Relaxed structures from a DFT study of As on Si's site at the 90° Shockley partial in Si (Fd-3m)

They can include metastable forms and reference structures, such as a clean host or a free molecule. Learned potentials proposed many of the starting structures, and made any amorphous part.

The defect in the dipole's cell (AsSi575, net moment 1 μB), relaxed in r2SCAN:
576
Lattice="18.8602 -18.9094 0.0129 21.0645 18.9094 -0.0214 0 0 15.3992" pbc="T T T"
Si 19.64 -16.15 0.017
Si 21.829 -15.348 0.018
Si 15.07 -12.997 0.014
Si 21.737 -12.991 0.013
Si 17.291 -12.204 0.016
Si 23.922 -12.162 0.012
Si 10.549 -9.862 0.016
Si 17.257 -9.84 0.012
Si 23.895 -9.819 0.008
Si 19.482 -9.056 0.011
Si 19.51 -6.697 0.011
Si 26.119 -6.697 0.002
Si 8.261 -5.882 0.009
Si 15.066 -5.899 0.005
Si 21.736 -5.907 0.009
Si 28.332 -5.931 0.019
Si 21.833 -3.55 0.009
Si 28.385 -3.58 0.044
Si 15.166 -3.534 0.004
Si 3.679 -2.757 0.019
Si 17.436 -2.759 0.004
Si 24.064 -2.758 0.008
Si 17.741 -0.412 0.013
Si 1.081 0.396 0.028
Si 19.976 0.397 -0.005
Si 20.267 2.745 0.005
Si 34.015 2.707 0.012
Si 7.341 2.791 0.001
Si 13.749 2.892 0.016
Si 29.337 3.439 0.046
Si 22.513 3.548 0.006
Si 36.225 3.549 0.003
Si 15.96 3.601 0.006
Si 29.364 5.837 0.021
Si 16.019 5.937 0.009
Si 22.623 5.905 0.003
Si 31.61 6.647 -0.001
Si 18.23 6.707 0.002
Si 24.866 6.682 0.006
Si 24.897 9.048 0.002
Si 11.643 9.062 -0.009
Si 18.25 9.054 0.004
Si 13.849 9.822 0.025
Si 20.457 9.848 -0.002
Si 27.131 9.832 0.013
Si 20.422 12.203 -0.005
Si 27.105 12.207 0
Si 16.02 12.939 -0.012
Si 22.631 12.994 -0.006
Si 22.536 15.353 -0.009
Si 18.103 16.133 -0.013
Si 3.347 -0.398 0.079
Si 7.631 0.428 0.071
Si 13.827 12.154 0.059
Si 30.599 -2.855 0.158
Si 13.353 0.61 0.262
Si 31.134 -0.613 0.665
Si 11.139 0.615 1.254
Si 33.34 -0.606 1.66
Si 11.72 -3.425 1.805
Si 10.582 2.867 1.759
Si 16.323 -16.147 1.94
Si 18.524 -15.346 1.943
Si 18.421 -12.989 1.938
Si 25.023 -12.959 1.922
Si 13.896 -12.254 1.937
Si 20.628 -12.199 1.936
Si 13.891 -9.863 1.929
Si 20.593 -9.844 1.933
Si 27.184 -9.819 1.907
Si 16.129 -9.064 1.939
Si 29.402 -9.094 1.924
Si 9.432 -9.038 1.942
Si 22.801 -9.044 1.934
Si 29.396 -6.772 1.933
Si 16.162 -6.69 1.941
Si 22.825 -6.694 1.933
Si 9.436 -6.635 1.929
Si 18.406 -5.911 1.937
Si 25.04 -5.911 1.927
Si 11.686 -5.824 1.869
Si 25.125 -3.559 1.932
Si 4.834 -3.534 1.948
Si 18.51 -3.549 1.94
Si 33.746 -2.897 1.927
Si 20.756 -2.755 1.932
Si 14.056 -2.703 1.908
Si 21.038 -0.406 1.915
Si 27.614 -0.436 1.904
Si 23.302 0.399 1.875
Si 37.705 0.402 1.911
Si 23.623 2.743 1.918
Si 4.076 2.76 1.933
Si 16.974 2.752 1.936
Si 32.733 3.389 1.929
Si 19.2 3.544 1.933
Si 25.912 3.493 1.918
Si 6.227 3.608 1.904
Si 12.716 3.728 1.921
Si 32.72 5.804 1.92
Si 19.303 5.899 1.928
Si 25.995 5.872 1.919
Si 12.737 6.036 1.93
Si 14.953 6.735 1.934
Si 21.526 6.697 1.927
Si 8.342 6.768 1.861
Si 28.269 9.033 1.937
Si 14.955 9.063 1.946
Si 21.558 9.057 1.926
Si 17.154 9.845 1.929
Si 23.783 9.846 1.925
Si 17.117 12.188 1.927
Si 23.756 12.211 1.923
Si 19.309 12.987 1.921
Si 25.98 13.009 1.926
Si 19.209 15.338 1.913
Si 21.395 16.142 1.914
Si 21.078 18.501 1.923
Si 31.591 -6.013 2.02
Si 27.341 -2.789 1.965
Si 7.058 -2.706 1.956
Si 14.534 -0.376 2.009
Si 4.479 0.414 2
Si 16.752 0.398 1.961
Si 30.385 2.651 2.032
Si 28.253 6.635 1.96
Si 31.573 -3.689 2.093
Si 6.792 -0.339 2.106
Si 29.807 0.345 2.321
Si 11.238 -0.342 3.462
Si 34.251 0.339 3.676
Si 9.47 3.683 3.694
Si 26.085 -9.07 3.839
Si 12.775 -9.03 3.846
Si 12.791 -6.632 3.824
Si 24.06 -2.759 3.85
Si 10.66 -2.649 3.753
Si 24.288 -0.407 3.826
Si 36.564 -0.418 3.782
Si 1.1 0.404 3.844
Si 26.499 0.38 3.785
Si 33.985 2.705 3.827
Si 13.691 2.781 3.827
Si 22.527 3.542 3.846
Si 36.209 3.532 3.834
Si 22.633 5.904 3.847
Si 9.45 6.008 3.763
Si 24.879 6.683 3.843
Si 18.239 9.036 3.85
Si 24.914 9.059 3.844
Si 20.414 12.193 3.847
Si 27.148 12.253 3.846
Si 22.621 12.984 3.845
Si 22.518 15.34 3.84
Si 18.106 16.145 3.836
Si 19.646 -16.147 3.868
Si 21.832 -15.343 3.869
Si 15.063 -13.011 3.857
Si 21.733 -12.993 3.862
Si 17.286 -12.215 3.86
Si 23.925 -12.195 3.857
Si 10.548 -9.868 3.862
Si 17.258 -9.851 3.858
Si 23.886 -9.852 3.855
Si 19.483 -9.063 3.858
Si 19.513 -6.705 3.856
Si 26.086 -6.742 3.851
Si 28.301 -6.04 3.854
Si 15.051 -5.872 3.863
Si 21.736 -5.907 3.856
Si 8.323 -5.802 3.863
Si 28.324 -3.733 3.867
Si 21.836 -3.554 3.852
Si 34.815 -3.613 3.879
Si 15.126 -3.496 3.869
Si 8.312 -3.388 3.853
Si 3.654 -2.767 3.863
Si 17.417 -2.746 3.866
Si 3.333 -0.406 3.869
Si 17.726 -0.398 3.922
Si 13.436 0.423 3.901
Si 19.994 0.395 3.876
Si 20.278 2.745 3.855
Si 26.99 2.703 3.875
Si 7.296 2.893 3.856
Si 15.909 3.55 3.857
Si 29.359 5.827 3.914
Si 15.997 5.903 3.859
Si 31.609 6.638 3.853
Si 18.213 6.685 3.852
Si 11.643 6.773 3.85
Si 11.637 9.094 3.857
Si 13.856 9.814 3.877
Si 20.447 9.837 3.851
Si 27.152 9.861 3.854
Si 13.839 12.137 3.909
Si 16.018 12.954 3.861
Si 30.459 -2.87 4.025
Si 29.323 3.429 3.979
Si 7.705 0.602 4.123
Si 29.902 -0.618 4.528
Si 9.91 0.607 5.123
Si 27.69 -0.613 5.523
Si 10.448 2.852 5.627
Si 11.711 -3.435 5.738
Si 33.413 -0.431 5.71
Si 37.695 0.395 5.702
Si 8.356 6.748 5.713
Si 21.101 18.508 5.741
Si 16.298 -16.156 5.785
Si 18.507 -15.357 5.791
Si 18.411 -12.999 5.789
Si 25.022 -12.945 5.795
Si 13.939 -12.207 5.782
Si 20.62 -12.209 5.788
Si 20.583 -9.854 5.786
Si 13.912 -9.832 5.77
Si 27.191 -9.829 5.759
Si 16.147 -9.05 5.781
Si 22.791 -9.061 5.779
Si 29.397 -9.066 5.794
Si 9.43 -9.045 5.788
Si 16.176 -6.684 5.778
Si 22.808 -6.715 5.781
Si 29.393 -6.743 5.801
Si 9.435 -6.645 5.785
Si 31.598 -6.003 5.842
Si 18.418 -5.909 5.78
Si 25.019 -5.943 5.775
Si 11.681 -5.832 5.762
Si 4.818 -3.551 5.779
Si 18.525 -3.552 5.779
Si 25.077 -3.607 5.778
Si 27.286 -2.894 5.767
Si 20.772 -2.754 5.779
Si 33.701 -2.794 5.782
Si 7.028 -2.709 5.77
Si 14.018 -2.697 5.818
Si 21.065 -0.407 5.792
Si 4.318 0.407 5.82
Si 16.595 0.404 5.846
Si 23.299 0.406 5.773
Si 16.963 2.746 5.784
Si 4.079 2.772 5.782
Si 23.606 2.753 5.779
Si 19.197 3.537 5.777
Si 25.875 3.532 5.778
Si 32.857 3.51 5.784
Si 6.237 3.629 5.8
Si 12.662 3.583 5.753
Si 12.704 5.929 5.761
Si 19.301 5.896 5.776
Si 25.978 5.896 5.779
Si 32.783 5.883 5.773
Si 14.918 6.692 5.784
Si 21.528 6.687 5.773
Si 28.231 6.669 5.808
Si 14.937 9.032 5.798
Si 21.558 9.048 5.773
Si 28.261 9.053 5.786
Si 17.145 9.814 5.775
Si 23.784 9.832 5.772
Si 17.12 12.156 5.771
Si 23.752 12.197 5.767
Si 19.305 12.986 5.77
Si 25.973 12.994 5.769
Si 19.213 15.343 5.764
Si 21.402 16.145 5.765
Si 31.576 -3.68 5.895
Si 6.527 -0.374 5.882
Si 14.272 -0.337 5.947
Si 30.634 2.683 5.886
Si 31.229 0.374 6.166
Si 9.816 -0.372 7.309
Si 26.766 0.34 7.534
Si 10.41 -2.681 7.595
Si 24.449 -0.412 7.64
Si 34.516 0.372 7.597
Si 9.466 3.675 7.587
Si 9.442 5.998 7.641
Si 19.64 -16.15 7.717
Si 21.828 -15.349 7.718
Si 15.07 -12.996 7.713
Si 21.737 -12.992 7.713
Si 17.291 -12.203 7.715
Si 23.922 -12.162 7.711
Si 10.55 -9.862 7.715
Si 17.258 -9.839 7.712
Si 23.895 -9.82 7.707
Si 12.784 -9.051 7.697
Si 19.483 -9.055 7.71
Si 26.102 -9.039 7.684
Si 12.813 -6.667 7.674
Si 19.512 -6.695 7.711
Si 26.12 -6.699 7.698
Si 8.261 -5.882 7.709
Si 15.067 -5.898 7.705
Si 21.738 -5.904 7.707
Si 28.332 -5.932 7.721
Si 28.376 -3.587 7.724
Si 34.806 -3.635 7.682
Si 8.186 -3.509 7.697
Si 15.167 -3.533 7.704
Si 21.841 -3.546 7.708
Si 3.679 -2.757 7.718
Si 17.438 -2.759 7.704
Si 24.073 -2.751 7.697
Si 17.746 -0.411 7.714
Si 36.724 -0.412 7.66
Si 1.081 0.396 7.728
Si 19.983 0.397 7.697
Si 20.269 2.745 7.706
Si 27.028 2.698 7.664
Si 34.016 2.707 7.71
Si 7.341 2.791 7.7
Si 13.749 2.893 7.715
Si 29.332 3.44 7.742
Si 22.516 3.545 7.704
Si 36.225 3.549 7.703
Si 15.96 3.601 7.706
Si 29.365 5.836 7.72
Si 16.019 5.937 7.708
Si 22.624 5.902 7.704
Si 31.61 6.648 7.697
Si 11.647 6.74 7.683
Si 18.23 6.707 7.702
Si 24.867 6.677 7.707
Si 24.897 9.045 7.703
Si 11.642 9.063 7.69
Si 18.25 9.054 7.704
Si 13.849 9.822 7.724
Si 20.458 9.847 7.697
Si 27.131 9.831 7.713
Si 20.422 12.203 7.695
Si 27.105 12.206 7.7
Si 16.02 12.939 7.687
Si 22.631 12.994 7.693
Si 22.536 15.353 7.691
Si 18.102 16.133 7.687
Si 3.347 -0.398 7.779
Si 7.631 0.428 7.771
Si 13.826 12.155 7.754
Si 30.589 -2.855 7.852
Si 13.353 0.61 7.961
Si 31.136 -0.613 8.347
Si 11.139 0.615 8.953
Si 33.337 -0.605 9.356
Si 11.72 -3.425 9.505
Si 10.582 2.867 9.458
Si 16.323 -16.147 9.64
Si 18.525 -15.345 9.643
Si 18.421 -12.989 9.637
Si 25.023 -12.959 9.622
Si 13.897 -12.254 9.636
Si 20.629 -12.199 9.636
Si 13.891 -9.862 9.629
Si 20.593 -9.843 9.632
Si 27.184 -9.819 9.606
Si 16.13 -9.064 9.638
Si 29.401 -9.094 9.627
Si 9.432 -9.038 9.642
Si 22.801 -9.044 9.633
Si 29.396 -6.773 9.632
Si 16.163 -6.689 9.64
Si 22.825 -6.694 9.631
Si 9.436 -6.635 9.629
Si 18.408 -5.91 9.637
Si 25.04 -5.911 9.623
Si 11.686 -5.823 9.568
Si 25.125 -3.56 9.622
Si 4.834 -3.534 9.647
Si 18.512 -3.548 9.64
Si 33.747 -2.895 9.625
Si 20.759 -2.754 9.629
Si 27.341 -2.787 9.648
Si 14.056 -2.703 9.607
Si 21.05 -0.405 9.617
Si 27.612 -0.435 9.576
Si 23.321 0.395 9.564
Si 37.708 0.402 9.612
Si 23.626 2.741 9.619
Si 4.076 2.76 9.633
Si 16.974 2.752 9.636
Si 32.736 3.391 9.627
Si 19.2 3.544 9.632
Si 25.916 3.49 9.613
Si 6.227 3.608 9.604
Si 12.716 3.728 9.621
Si 32.721 5.805 9.618
Si 19.303 5.899 9.628
Si 25.996 5.869 9.623
Si 12.737 6.036 9.63
Si 14.953 6.736 9.634
Si 21.526 6.697 9.627
Si 8.342 6.768 9.562
Si 28.269 9.033 9.637
Si 14.955 9.063 9.644
Si 21.558 9.057 9.625
Si 17.154 9.845 9.628
Si 23.783 9.846 9.624
Si 17.117 12.188 9.625
Si 23.757 12.211 9.622
Si 19.309 12.987 9.621
Si 25.98 13.009 9.625
Si 19.21 15.337 9.612
Si 21.395 16.142 9.614
Si 21.08 18.501 9.624
Si 31.591 -6.018 9.719
Si 7.058 -2.706 9.655
Si 14.534 -0.376 9.708
Si 4.479 0.414 9.699
Si 16.752 0.398 9.66
Si 30.386 2.66 9.727
Si 28.253 6.635 9.658
Si 31.575 -3.693 9.776
Si 6.792 -0.339 9.806
Si 29.804 0.354 9.996
Si 11.238 -0.342 11.162
Si 34.25 0.338 11.373
Si 26.487 0.395 11.44
Si 9.47 3.683 11.393
Si 26.087 -9.068 11.539
Si 12.776 -9.03 11.545
Si 26.086 -6.738 11.548
Si 12.791 -6.632 11.523
Si 28.325 -3.727 11.549
Si 24.057 -2.763 11.541
Si 10.66 -2.649 11.452
Si 24.281 -0.414 11.533
Si 36.564 -0.418 11.481
Si 1.102 0.404 11.544
Si 33.986 2.704 11.526
Si 13.691 2.781 11.527
Si 22.526 3.543 11.543
Si 36.21 3.532 11.534
Si 22.634 5.905 11.546
Si 9.45 6.008 11.463
Si 24.878 6.686 11.542
Si 18.239 9.036 11.549
Si 24.914 9.062 11.544
Si 20.414 12.193 11.546
Si 27.148 12.254 11.546
Si 22.621 12.984 11.545
Si 22.518 15.341 11.539
Si 18.107 16.145 11.536
Si 19.647 -16.146 11.567
Si 21.833 -15.342 11.569
Si 15.063 -13.011 11.557
Si 21.733 -12.992 11.561
Si 17.286 -12.215 11.56
Si 23.926 -12.193 11.557
Si 10.549 -9.867 11.562
Si 17.258 -9.851 11.558
Si 23.887 -9.85 11.555
Si 19.483 -9.064 11.557
Si 19.513 -6.705 11.556
Si 28.303 -6.04 11.557
Si 15.051 -5.872 11.563
Si 21.736 -5.909 11.554
Si 8.323 -5.802 11.563
Si 21.832 -3.556 11.551
Si 34.816 -3.613 11.576
Si 15.125 -3.496 11.569
Si 8.312 -3.387 11.553
Si 3.654 -2.767 11.563
Si 17.416 -2.746 11.565
Si 3.334 -0.406 11.569
Si 17.726 -0.399 11.62
Si 13.436 0.423 11.6
Si 19.993 0.395 11.571
Si 20.278 2.745 11.554
Si 26.997 2.714 11.582
Si 7.297 2.893 11.555
Si 15.909 3.55 11.556
Si 29.36 5.832 11.614
Si 15.997 5.903 11.558
Si 31.611 6.64 11.552
Si 18.213 6.685 11.551
Si 11.643 6.772 11.551
Si 11.637 9.092 11.558
Si 13.857 9.813 11.577
Si 20.447 9.837 11.55
Si 27.152 9.862 11.553
Si 13.841 12.135 11.608
Si 16.019 12.954 11.56
Si 30.47 -2.891 11.722
Si 29.329 3.434 11.678
Si 7.705 0.602 11.822
Si 29.987 -0.622 12.183
Si 9.91 0.607 12.822
As 27.697 -0.6 13.239
Si 10.448 2.851 13.326
Si 11.711 -3.435 13.438
Si 33.408 -0.434 13.405
Si 37.695 0.395 13.401
Si 8.356 6.748 13.413
Si 21.101 18.509 13.44
Si 16.299 -16.155 13.484
Si 18.507 -15.357 13.491
Si 18.412 -12.998 13.489
Si 25.022 -12.945 13.495
Si 13.939 -12.207 13.482
Si 20.621 -12.208 13.488
Si 20.584 -9.852 13.485
Si 13.911 -9.832 13.469
Si 27.191 -9.828 13.459
Si 16.146 -9.051 13.481
Si 22.793 -9.058 13.479
Si 29.397 -9.067 13.493
Si 9.431 -9.044 13.488
Si 16.174 -6.686 13.477
Si 22.809 -6.711 13.481
Si 29.395 -6.744 13.503
Si 9.435 -6.644 13.484
Si 31.601 -6.009 13.543
Si 18.416 -5.911 13.48
Si 25.024 -5.941 13.476
Si 11.681 -5.831 13.462
Si 4.819 -3.551 13.479
Si 18.523 -3.554 13.478
Si 25.061 -3.6 13.478
Si 27.288 -2.939 13.47
Si 20.769 -2.755 13.478
Si 33.703 -2.797 13.481
Si 7.028 -2.708 13.469
Si 14.018 -2.697 13.517
Si 21.056 -0.408 13.489
Si 4.318 0.407 13.52
Si 16.593 0.404 13.544
Si 23.284 0.413 13.469
Si 16.962 2.746 13.483
Si 4.08 2.772 13.481
Si 23.601 2.757 13.479
Si 19.196 3.537 13.476
Si 25.868 3.539 13.476
Si 32.86 3.511 13.484
Si 6.237 3.63 13.499
Si 12.663 3.582 13.453
Si 12.705 5.927 13.461
Si 19.301 5.896 13.476
Si 25.978 5.902 13.478
Si 32.783 5.884 13.473
Si 14.919 6.692 13.483
Si 21.528 6.689 13.472
Si 28.232 6.671 13.508
Si 14.938 9.032 13.498
Si 21.558 9.049 13.472
Si 28.261 9.055 13.486
Si 17.146 9.814 13.475
Si 23.783 9.834 13.471
Si 17.12 12.156 13.471
Si 23.752 12.199 13.467
Si 19.305 12.986 13.47
Si 25.973 12.994 13.469
Si 19.214 15.343 13.464
Si 21.402 16.145 13.465
Si 31.581 -3.687 13.601
Si 6.528 -0.374 13.582
Si 14.271 -0.337 13.645
Si 30.634 2.688 13.586
Si 31.225 0.381 13.885
Si 9.816 -0.372 15.009
Si 10.41 -2.681 15.295
Si 24.406 -0.418 15.341
Si 26.697 0.364 15.317
Si 34.51 0.372 15.296
Si 9.467 3.675 15.286
Si 9.442 5.998 15.34
Si 12.783 -9.052 15.396
Si 26.103 -9.038 15.384
Si 12.812 -6.668 15.374
Si 34.806 -3.635 15.383
Si 8.187 -3.508 15.397
Si 36.721 -0.412 15.357
Si 27.028 2.714 15.357
Si 11.647 6.739 15.382
